Relaxed structures: Fm-3m BaO(100) on I4/mmm Rb2CaH4(001)

5 cells of BaO(100) on 4 of Rb2CaH4(001), with [031] along [010]; the film is strained by +2.2% and +2.2% in the plane and −1.2% along its normal. The learned potential PET-MAD placed the film on the substrate, for up to three pairs of terminations. DFT then relaxed up to 6 Å on each side of the interface, with the rest of the substrate held and the rest of the film rigid, and the same atoms of each slab alone.

The interface (35 Ba, 12 Ca, 48 H, 35 O and 24 Rb atoms), relaxed in r2SCAN+rVV10:
154
Lattice="8.918 0 0 0 8.918 0 0 0 51.84" pbc="T T F"
H 0 4.451 6.672
H 4.459 4.451 6.672
H 0 8.91 6.672
H 4.459 8.91 6.672
Rb 2.23 2.224 6.768
Rb 6.689 2.224 6.768
Rb 2.23 6.684 6.768
Rb 6.689 6.684 6.768
H 2.227 0.002 8.981
Ca 4.458 0.001 8.964
H 6.686 0.002 8.981
Ca 8.917 0.001 8.964
H 0.004 2.231 8.984
H 4.463 2.231 8.984
H 2.227 4.461 8.981
Ca 4.458 4.46 8.964
H 6.686 4.461 8.981
Ca 8.917 4.46 8.964
H 0.004 6.69 8.984
H 4.463 6.69 8.984
Rb 2.229 2.229 11.138
Rb 6.689 2.229 11.138
Rb 2.229 6.689 11.138
Rb 6.689 6.689 11.138
H 0 0 11.261
H 4.459 0 11.261
H 0 4.459 11.261
H 4.459 4.459 11.261
H 2.229 2.229 14.014
H 6.689 2.229 14.014
H 2.229 6.689 14.014
H 6.689 6.689 14.014
Rb 0 0 14.137
Rb 4.459 0 14.137
Rb 0 4.459 14.137
Rb 4.459 4.459 14.137
H 2.229 0 16.316
H 6.689 0 16.316
H 0 2.229 16.316
Ca 2.229 2.229 16.316
H 4.459 2.229 16.316
Ca 6.689 2.229 16.316
H 2.229 4.459 16.316
H 6.689 4.459 16.316
H 0 6.689 16.316
Ca 2.229 6.689 16.316
H 4.459 6.689 16.316
Ca 6.689 6.689 16.316
Rb 0 0 18.494
Rb 4.459 0 18.494
Rb 0 4.459 18.494
Rb 4.459 4.459 18.494
H 2.229 2.229 18.618
H 6.689 2.229 18.618
H 2.229 6.689 18.618
H 6.689 6.689 18.618
H 0 0 21.37
H 4.459 0 21.37
H 0 4.459 21.37
H 4.459 4.459 21.37
Rb 2.229 2.229 21.494
Rb 6.689 2.229 21.494
Rb 2.229 6.689 21.494
Rb 6.689 6.689 21.494
H 2.204 0.083 23.646
H 2.268 4.427 23.63
Ca 4.482 4.508 23.633
H 0.049 6.663 23.563
H 4.444 6.727 23.646
Ca 4.418 0.032 23.655
H 6.652 0.034 23.701
H 8.88 2.212 23.692
H 4.513 2.273 23.694
Ca 0.044 4.46 23.663
H 6.718 4.497 23.683
Ca 8.9 8.874 23.702
Rb 6.796 2.492 25.732
Rb 2.458 2.24 25.819
H 4.519 4.571 25.927
Rb 2.156 6.519 25.899
Rb 6.363 6.915 25.917
H 4.263 0.02 25.959
H 0.246 4.284 25.963
H 8.788 8.53 25.972
Ba 4.757 5.005 28.818
Ba 8.438 7.108 28.846
Ba 3.106 8.718 28.831
O 3.61 2.43 28.943
Ba 1.027 3.377 28.882
O 1.998 6.152 28.887
O 5.664 7.641 28.937
Ba 6.543 1.467 29.022
O 7.208 3.972 28.993
O 0.169 0.757 29.091
O 6.503 1.528 31.544
Ba 3.829 2.465 31.549
O 1.14 3.402 31.514
O 4.729 5.096 31.526
Ba 2.098 6.028 31.518
O 8.353 6.938 31.472
O 3.026 8.696 31.484
Ba 0.358 0.681 31.606
Ba 7.413 4.269 31.553
Ba 5.652 7.738 31.556
O 0.283 0.666 34.288
Ba 6.526 1.557 34.288
O 3.85 2.449 34.288
Ba 1.175 3.341 34.288
O 7.418 4.233 34.288
Ba 4.742 5.125 34.288
O 2.067 6.016 34.288
Ba 8.309 6.908 34.288
O 5.634 7.8 34.288
Ba 2.958 8.692 34.288
Ba 0.283 0.666 37.014
O 6.526 1.557 37.014
Ba 3.85 2.449 37.014
O 1.175 3.341 37.014
Ba 7.418 4.233 37.014
O 4.742 5.125 37.014
Ba 2.067 6.016 37.014
O 8.309 6.908 37.014
Ba 5.634 7.8 37.014
O 2.958 8.692 37.014
O 0.283 0.666 39.739
Ba 6.526 1.557 39.739
O 3.85 2.449 39.739
Ba 1.175 3.341 39.739
O 7.418 4.233 39.739
Ba 4.742 5.125 39.739
O 2.067 6.016 39.739
Ba 8.309 6.908 39.739
O 5.634 7.8 39.739
Ba 2.958 8.692 39.739
Ba 0.286 0.669 42.481
O 6.509 1.556 42.538
Ba 3.853 2.453 42.481
O 1.158 3.34 42.538
Ba 7.42 4.236 42.481
O 4.725 5.123 42.538
Ba 2.069 6.02 42.481
O 8.292 6.907 42.538
Ba 5.636 7.803 42.481
O 2.942 8.691 42.538
O 0.275 0.649 45.042
O 3.842 2.433 45.042
O 7.41 4.216 45.042
O 2.059 6 45.042
O 5.626 7.784 45.042
Ba 6.523 1.554 45.161
Ba 1.172 3.337 45.161
Ba 4.739 5.121 45.161
Ba 8.306 6.904 45.161
Ba 2.956 8.688 45.161

The strained slab of Fm-3m BaO(100) alone (35 Ba and 35 O atoms), relaxed in r2SCAN+rVV10:
70
Lattice="8.918 0 0 0 8.918 0 0 0 30.24" pbc="T T F"
Ba 6.543 1.569 6.983
Ba 1.194 3.35 6.985
Ba 4.762 5.135 6.987
Ba 8.331 6.918 6.985
Ba 2.977 8.699 6.986
O 0.188 0.62 7.104
O 3.757 2.405 7.105
O 7.322 4.184 7.104
O 1.968 5.974 7.104
O 5.536 7.754 7.105
O 6.532 1.558 9.592
O 1.181 3.343 9.591
O 4.749 5.125 9.591
O 8.317 6.909 9.591
O 2.965 8.692 9.591
Ba 0.297 0.677 9.66
Ba 3.867 2.459 9.659
Ba 7.433 4.243 9.66
Ba 2.081 6.027 9.662
Ba 5.65 7.813 9.66
O 0.294 0.671 12.399
Ba 6.536 1.563 12.399
O 3.861 2.455 12.399
Ba 1.185 3.347 12.399
O 7.428 4.239 12.399
Ba 4.753 5.13 12.399
O 2.077 6.022 12.399
Ba 8.32 6.914 12.399
O 5.644 7.806 12.399
Ba 2.969 8.698 12.399
Ba 0.294 0.671 15.125
O 6.536 1.563 15.125
Ba 3.861 2.455 15.125
O 1.185 3.347 15.125
Ba 7.428 4.239 15.125
O 4.753 5.13 15.125
Ba 2.077 6.022 15.125
O 8.32 6.914 15.125
Ba 5.644 7.806 15.125
O 2.969 8.698 15.125
O 0.294 0.671 17.851
Ba 6.536 1.563 17.851
O 3.861 2.455 17.851
Ba 1.185 3.347 17.851
O 7.428 4.239 17.851
Ba 4.753 5.13 17.851
O 2.077 6.022 17.851
Ba 8.32 6.914 17.851
O 5.644 7.806 17.851
Ba 2.969 8.698 17.851
Ba 0.296 0.675 20.593
O 6.519 1.562 20.649
Ba 3.864 2.458 20.593
O 1.169 3.346 20.649
Ba 7.431 4.242 20.593
O 4.736 5.129 20.649
Ba 2.08 6.026 20.593
O 8.303 6.913 20.649
Ba 5.647 7.809 20.593
O 2.952 8.696 20.649
O 0.286 0.655 23.154
O 3.853 2.439 23.154
O 7.42 4.222 23.154
O 2.069 6.006 23.154
O 5.636 7.79 23.154
Ba 6.533 1.559 23.272
Ba 1.183 3.343 23.272
Ba 4.75 5.127 23.272
Ba 8.317 6.91 23.272
Ba 2.966 8.694 23.272
